Relaxed structures: Fm-3m TiN(100) on P-4m2 CdZnTe2(001) [zincblende (100)]

9 cells of TiN(100) on 4 of CdZnTe2(001), with [01-1] along [010]; the film is strained by −1.3% and −1.3% in the plane and +0.7% along its normal. The learned potential PET-MAD placed the film on the substrate, for up to three pairs of terminations. DFT then relaxed up to 6 Å on each side of the interface, with the rest of the substrate held and the rest of the film rigid, and the same atoms of each slab alone.

The interface (16 Cd, 54 N, 32 Te, 54 Ti and 16 Zn atoms), relaxed in r2SCAN+rVV10:
172
Lattice="0 8.861 0 -8.861 0 0 0 0 50.4" pbc="T T F"
Te -2.208 0.237 6.997
Zn -6.643 2.222 6.992
Te -2.206 4.206 6.994
Te -6.639 4.668 6.997
Zn -2.213 6.652 6.992
Te -6.636 8.637 6.994
Cd -8.853 4.429 8.778
Cd -4.42 4.427 8.775
Cd -8.851 8.857 8.775
Cd -4.422 8.859 8.778
Te -8.853 2.212 10.519
Te -4.438 2.214 10.52
Te -4.422 6.643 10.519
Te -0.008 6.645 10.52
Zn -6.646 2.215 11.97
Zn -2.215 2.215 11.97
Zn -6.646 6.646 11.97
Zn -2.215 6.646 11.97
Te -6.646 0 13.432
Te -2.215 0 13.432
Te -6.646 4.431 13.432
Te -2.215 4.431 13.432
Cd -4.431 0 15.16
Cd 0 0 15.16
Cd -4.431 4.431 15.16
Cd 0 4.431 15.16
Te -4.431 2.215 16.887
Te 0 2.215 16.887
Te -4.431 6.646 16.887
Te 0 6.646 16.887
Zn -6.646 2.215 18.35
Zn -2.215 2.215 18.35
Zn -6.646 6.646 18.35
Zn -2.215 6.646 18.35
Te -6.646 0 19.813
Te -2.215 0 19.813
Te -6.646 4.431 19.813
Te -2.215 4.431 19.813
Cd -4.431 0 21.541
Cd 0 0 21.541
Cd -4.431 4.431 21.541
Cd 0 4.431 21.541
Te -4.431 2.215 23.268
Te 0 2.215 23.268
Te -4.431 6.646 23.268
Te 0 6.646 23.268
Zn -6.646 2.215 24.731
Zn -2.215 2.215 24.731
Zn -6.646 6.646 24.731
Zn -2.215 6.646 24.731
Te -2.233 0.003 26.216
Te -6.626 4.429 26.17
Te -2.225 4.431 26.172
Te -6.617 8.857 26.215
Cd -8.854 4.43 27.86
Cd -4.426 4.423 27.913
Cd -8.855 8.86 27.913
Cd -4.426 8.859 27.999
Te -8.31 2.267 29.576
Te -0.52 6.592 29.581
Te -4.2 2.264 29.723
Te -4.634 6.588 29.718
Zn -1.763 1.855 30.511
Zn -7.063 7 30.512
N -1.466 1.465 32.532
N -7.329 7.401 32.531
N -7.337 1.469 32.73
N -7.34 4.436 32.667
N -4.395 4.433 32.72
N -1.453 4.43 32.669
N -1.455 7.396 32.733
Ti -8.827 0.003 32.817
N -4.397 1.461 32.79
Ti -5.865 2.944 32.824
Ti -8.783 2.972 32.768
Ti -2.973 2.996 32.847
Ti -5.818 5.87 32.843
Ti -2.927 5.921 32.827
Ti -0.012 5.892 32.77
N -4.394 7.404 32.787
Ti -5.85 0.034 32.867
Ti -2.942 8.831 32.869
N -8.826 0.002 34.803
N -2.909 0.012 34.834
N -8.834 2.957 34.799
N -5.872 2.965 34.822
N -2.912 2.959 34.834
N -8.819 5.909 34.8
N -5.88 5.907 34.832
N -2.919 5.9 34.822
N -5.883 8.854 34.833
Ti -7.353 1.49 34.881
Ti -4.409 1.47 34.911
Ti -1.428 1.483 34.865
Ti -7.37 4.421 34.854
Ti -4.397 4.434 34.893
Ti -1.421 4.444 34.855
Ti -7.363 7.382 34.865
Ti -4.383 7.394 34.911
Ti -1.44 7.376 34.882
Ti -8.826 0.002 36.923
Ti -5.87 0.005 36.946
Ti -8.824 2.957 36.923
Ti -5.875 2.955 36.943
Ti -2.922 2.956 36.929
Ti -8.828 5.908 36.923
Ti -5.869 5.909 36.928
Ti -2.916 5.91 36.943
Ti -2.921 8.86 36.947
N -7.351 1.478 36.988
N -4.394 1.482 37.003
N -1.44 1.481 36.972
N -7.348 4.434 36.979
N -4.395 4.433 36.997
N -1.442 4.432 36.979
N -7.351 7.385 36.972
N -4.397 7.383 37.003
N -1.44 7.388 36.988
N -8.825 0.002 39.058
N -5.871 0.002 39.058
N -2.917 0.002 39.058
Ti -7.349 1.48 39.091
Ti -4.395 1.48 39.091
Ti -1.442 1.48 39.091
N -8.825 2.955 39.058
N -5.871 2.955 39.058
N -2.917 2.955 39.058
Ti -7.349 4.434 39.091
Ti -4.395 4.434 39.091
Ti -1.442 4.434 39.091
N -8.825 5.909 39.058
N -5.871 5.909 39.058
N -2.917 5.909 39.058
Ti -7.349 7.387 39.091
Ti -4.395 7.387 39.091
Ti -1.442 7.387 39.091
Ti -8.828 0.001 41.176
Ti -5.874 0.001 41.176
Ti -2.921 0.001 41.176
N -7.349 1.478 41.198
N -4.395 1.478 41.198
N -1.442 1.478 41.198
Ti -8.828 2.954 41.176
Ti -5.874 2.954 41.176
Ti -2.921 2.954 41.176
N -7.349 4.431 41.198
N -4.395 4.431 41.198
N -1.442 4.431 41.198
Ti -8.828 5.908 41.176
Ti -5.874 5.908 41.176
Ti -2.921 5.908 41.176
N -7.349 7.385 41.198
N -4.395 7.385 41.198
N -1.442 7.385 41.198
Ti -7.349 1.477 43.192
Ti -4.395 1.477 43.192
Ti -1.441 1.477 43.192
Ti -7.349 4.431 43.192
Ti -4.395 4.431 43.192
Ti -1.441 4.431 43.192
Ti -7.349 7.385 43.192
Ti -4.395 7.385 43.192
Ti -1.441 7.385 43.192
N -8.825 0.002 43.39
N -5.871 0.002 43.39
N -2.918 0.002 43.39
N -8.825 2.956 43.39
N -5.871 2.956 43.39
N -2.918 2.956 43.39
N -8.825 5.91 43.39
N -5.871 5.91 43.39
N -2.918 5.91 43.39

The strained slab of Fm-3m TiN(100) alone (54 N and 54 Ti atoms), relaxed in r2SCAN+rVV10:
108
Lattice="0 8.861 0 -8.861 0 0 0 0 24" pbc="T T F"
N -7.346 1.48 6.654
N -4.393 1.48 6.654
N -1.439 1.48 6.654
N -7.346 4.434 6.654
N -4.393 4.434 6.654
N -1.439 4.434 6.654
N -7.346 7.388 6.654
N -4.393 7.388 6.654
N -1.439 7.388 6.654
Ti -8.823 0.004 6.837
Ti -5.869 0.004 6.837
Ti -2.916 0.004 6.837
Ti -8.823 2.957 6.837
Ti -5.869 2.957 6.837
Ti -2.916 2.957 6.837
Ti -8.823 5.911 6.837
Ti -5.869 5.911 6.837
Ti -2.916 5.911 6.837
N -8.823 0.004 8.814
N -5.869 0.004 8.814
N -2.916 0.004 8.814
N -8.823 2.958 8.814
N -5.87 2.957 8.814
N -2.916 2.958 8.814
N -8.823 5.911 8.814
N -5.869 5.911 8.814
N -2.916 5.911 8.814
Ti -7.346 1.481 8.879
Ti -4.392 1.481 8.879
Ti -1.439 1.481 8.879
Ti -7.346 4.435 8.878
Ti -4.393 4.434 8.879
Ti -1.439 4.434 8.878
Ti -7.346 7.388 8.879
Ti -4.393 7.388 8.879
Ti -1.439 7.388 8.879
Ti -8.823 0.004 10.923
Ti -5.869 0.004 10.923
Ti -2.916 0.004 10.923
Ti -8.823 2.957 10.923
Ti -5.869 2.957 10.923
Ti -2.916 2.957 10.923
Ti -8.823 5.911 10.923
Ti -5.869 5.911 10.923
Ti -2.916 5.911 10.923
N -7.346 1.481 10.978
N -4.393 1.481 10.978
N -1.439 1.481 10.978
N -7.346 4.434 10.978
N -4.393 4.434 10.978
N -1.439 4.434 10.978
N -7.346 7.388 10.978
N -4.393 7.388 10.978
N -1.439 7.388 10.978
N -8.822 0.003 13.049
N -5.869 0.003 13.049
N -2.915 0.003 13.049
N -8.822 2.957 13.049
N -5.869 2.957 13.049
N -2.915 2.957 13.049
N -8.822 5.91 13.049
N -5.869 5.91 13.049
N -2.915 5.91 13.049
Ti -7.346 1.481 13.082
Ti -4.393 1.481 13.082
Ti -1.439 1.481 13.082
Ti -7.346 4.435 13.082
Ti -4.393 4.435 13.082
Ti -1.439 4.435 13.082
Ti -7.346 7.388 13.082
Ti -4.393 7.388 13.082
Ti -1.439 7.388 13.082
Ti -8.825 0.002 15.167
Ti -5.872 0.002 15.167
Ti -2.918 0.002 15.167
N -7.346 1.479 15.189
N -4.393 1.479 15.189
N -1.439 1.479 15.189
Ti -8.825 2.956 15.167
Ti -5.872 2.956 15.167
Ti -2.918 2.956 15.167
N -7.346 4.433 15.189
N -4.393 4.433 15.189
N -1.439 4.433 15.189
Ti -8.825 5.91 15.167
Ti -5.872 5.91 15.167
Ti -2.918 5.91 15.167
N -7.346 7.386 15.189
N -4.393 7.386 15.189
N -1.439 7.386 15.189
Ti -7.346 1.479 17.183
Ti -4.393 1.479 17.183
Ti -1.439 1.479 17.183
Ti -7.346 4.432 17.183
Ti -4.393 4.432 17.183
Ti -1.439 4.432 17.183
Ti -7.346 7.386 17.183
Ti -4.393 7.386 17.183
Ti -1.439 7.386 17.183
N -8.822 0.004 17.381
N -5.869 0.004 17.381
N -2.915 0.004 17.381
N -8.822 2.957 17.381
N -5.869 2.957 17.381
N -2.915 2.957 17.381
N -8.822 5.911 17.381
N -5.869 5.911 17.381
N -2.915 5.911 17.381
